Relaxed structures: Fm-3m MgO(100) on R-3m Cs2O(0001)

5 cells of MgO(100) on 3 of Cs2O(0001), with [001] along [1-210]; the film is strained by +3.2% and −0.7% in the plane and −0.4% along its normal. The learned potential PET-MAD placed the film on the substrate, for up to three pairs of terminations. DFT then relaxed up to 6 Å on each side of the interface, with the rest of the substrate held and the rest of the film rigid, and the same atoms of each slab alone.

The interface (18 Cs, 45 Mg and 54 O atoms), relaxed in r2SCAN+rVV10:
117
Lattice="4.1547 0 0 -2.0773 10.7941 0 0 0 50.4" pbc="T T F"
Cs 0.005 0.002 7.128
Cs 2.083 3.6 7.128
Cs 0.006 7.198 7.128
O -0.001 2.414 8.679
O 2.076 6.012 8.679
O -0.001 9.61 8.679
Cs 2.085 1.201 10.146
Cs 0.007 4.799 10.146
Cs 2.085 8.397 10.146
Cs 0 2.399 13.46
Cs 2.077 5.997 13.46
Cs 0 9.595 13.46
O 2.077 1.199 14.977
O 0 4.797 14.977
O 2.077 8.395 14.977
Cs 0 0 16.494
Cs 2.077 3.598 16.494
Cs 0 7.196 16.494
Cs 2.097 1.254 19.892
Cs 0.022 4.848 19.879
Cs 2.102 8.45 19.891
O 0.022 0.067 21.408
O 2.1 3.658 21.384
O 0.026 7.244 21.38
Cs 0.023 2.468 22.919
Cs 2.104 6.053 22.911
Cs 0.025 9.658 22.917
O 0.046 1.799 26.525
O 2.123 3.958 26.523
O 0.046 6.117 26.526
O 2.122 8.276 26.524
O 0.045 10.434 26.524
Mg 2.123 1.8 26.565
Mg 0.047 3.962 26.563
Mg 2.123 6.117 26.569
Mg 0.045 8.273 26.565
Mg 2.123 10.434 26.566
Mg 0.045 1.8 28.634
O 2.123 1.8 28.64
O 0.046 3.958 28.64
Mg 2.123 3.958 28.634
Mg 0.045 6.117 28.636
O 2.123 6.117 28.641
O 0.045 8.276 28.64
Mg 2.123 8.277 28.634
Mg 0.045 10.435 28.634
O 2.123 10.435 28.64
O 0.045 1.8 30.725
Mg 2.123 1.8 30.727
Mg 0.045 3.958 30.727
O 2.123 3.958 30.725
O 0.045 6.117 30.725
Mg 2.123 6.117 30.728
Mg 0.045 8.276 30.727
O 2.123 8.276 30.725
O 0.045 10.435 30.725
Mg 2.123 10.435 30.727
Mg 0.045 1.799 32.814
O 2.123 1.799 32.814
O 0.045 3.958 32.814
Mg 2.123 3.958 32.814
Mg 0.045 6.117 32.814
O 2.123 6.117 32.814
O 0.045 8.276 32.814
Mg 2.123 8.276 32.814
Mg 0.045 10.435 32.814
O 2.123 10.435 32.814
O 0.045 1.799 34.898
Mg 2.123 1.799 34.898
Mg 0.045 3.958 34.898
O 2.123 3.958 34.898
O 0.045 6.117 34.898
Mg 2.123 6.117 34.898
Mg 0.045 8.276 34.898
O 2.123 8.276 34.898
O 0.045 10.435 34.898
Mg 2.123 10.435 34.898
Mg 0.045 1.799 36.982
O 2.123 1.799 36.982
O 0.045 3.958 36.982
Mg 2.123 3.958 36.982
Mg 0.045 6.117 36.982
O 2.123 6.117 36.982
O 0.045 8.276 36.982
Mg 2.123 8.276 36.982
Mg 0.045 10.435 36.982
O 2.123 10.435 36.982
O 0.044 1.798 39.052
Mg 2.122 1.798 39.068
Mg 0.044 3.957 39.068
O 2.121 3.957 39.052
O 0.044 6.115 39.052
Mg 2.122 6.116 39.068
Mg 0.044 8.275 39.068
O 2.121 8.274 39.052
O 0.044 10.433 39.052
Mg 2.122 10.434 39.068
O 2.12 1.796 41.133
O 0.043 3.955 41.133
O 2.12 6.114 41.133
O 0.043 8.273 41.133
O 2.12 10.432 41.133
Mg 0.044 1.799 41.152
Mg 2.121 3.958 41.152
Mg 0.044 6.117 41.152
Mg 2.121 8.275 41.152
Mg 0.044 10.434 41.152
O 0.044 1.796 43.246
Mg 2.122 1.796 43.226
Mg 0.044 3.955 43.226
O 2.122 3.955 43.246
O 0.044 6.114 43.246
Mg 2.122 6.114 43.226
Mg 0.044 8.273 43.226
O 2.122 8.273 43.246
O 0.044 10.431 43.246
Mg 2.122 10.432 43.226

The strained slab of Fm-3m MgO(100) alone (45 Mg and 45 O atoms), relaxed in r2SCAN+rVV10:
90
Lattice="4.1547 0 0 -2.0773 10.7941 0 0 0 30.24" pbc="T T F"
O 0.046 1.803 6.751
Mg 2.123 1.803 6.793
Mg 0.046 3.961 6.793
O 2.123 3.961 6.751
O 0.046 6.12 6.751
Mg 2.123 6.12 6.793
Mg 0.046 8.279 6.793
O 2.123 8.279 6.751
O 0.046 10.438 6.751
Mg 2.123 10.438 6.793
Mg 0.046 1.803 8.858
O 2.123 1.803 8.865
O 0.046 3.961 8.865
Mg 2.123 3.961 8.858
Mg 0.046 6.12 8.858
O 2.123 6.12 8.865
O 0.046 8.279 8.865
Mg 2.123 8.279 8.858
Mg 0.046 10.438 8.858
O 2.123 10.438 8.865
O 0.046 1.803 10.949
Mg 2.124 1.803 10.95
Mg 0.046 3.962 10.95
O 2.124 3.962 10.949
O 0.046 6.12 10.949
Mg 2.124 6.12 10.95
Mg 0.046 8.279 10.95
O 2.124 8.279 10.949
O 0.046 10.438 10.949
Mg 2.124 10.438 10.95
Mg 0.046 1.803 13.036
O 2.124 1.803 13.036
O 0.046 3.962 13.036
Mg 2.124 3.962 13.036
Mg 0.046 6.121 13.036
O 2.124 6.121 13.036
O 0.046 8.28 13.036
Mg 2.124 8.28 13.036
Mg 0.046 10.438 13.036
O 2.124 10.438 13.036
O 0.046 1.803 15.12
Mg 2.124 1.803 15.12
Mg 0.046 3.962 15.12
O 2.124 3.962 15.12
O 0.046 6.121 15.12
Mg 2.124 6.121 15.12
Mg 0.046 8.28 15.12
O 2.124 8.28 15.12
O 0.046 10.438 15.12
Mg 2.124 10.438 15.12
Mg 0.046 1.803 17.204
O 2.124 1.803 17.204
O 0.046 3.962 17.204
Mg 2.124 3.962 17.204
Mg 0.046 6.121 17.204
O 2.124 6.121 17.204
O 0.046 8.28 17.204
Mg 2.124 8.28 17.204
Mg 0.046 10.438 17.204
O 2.124 10.438 17.204
O 0.045 1.802 19.274
Mg 2.123 1.802 19.291
Mg 0.045 3.961 19.291
O 2.122 3.96 19.274
O 0.045 6.119 19.274
Mg 2.123 6.12 19.291
Mg 0.045 8.278 19.291
O 2.122 8.278 19.274
O 0.045 10.437 19.274
Mg 2.123 10.437 19.291
Mg 0.045 1.803 21.374
O 2.122 1.8 21.355
O 0.044 3.959 21.355
Mg 2.122 3.961 21.374
Mg 0.045 6.12 21.374
O 2.122 6.118 21.355
O 0.044 8.277 21.355
Mg 2.122 8.279 21.374
Mg 0.045 10.438 21.374
O 2.122 10.435 21.355
Mg 2.123 1.8 23.449
Mg 0.045 3.959 23.449
Mg 2.123 6.118 23.449
Mg 0.045 8.277 23.449
Mg 2.123 10.435 23.449
O 0.045 1.8 23.469
O 2.123 3.959 23.469
O 0.045 6.117 23.469
O 2.123 8.276 23.469
O 0.045 10.435 23.469
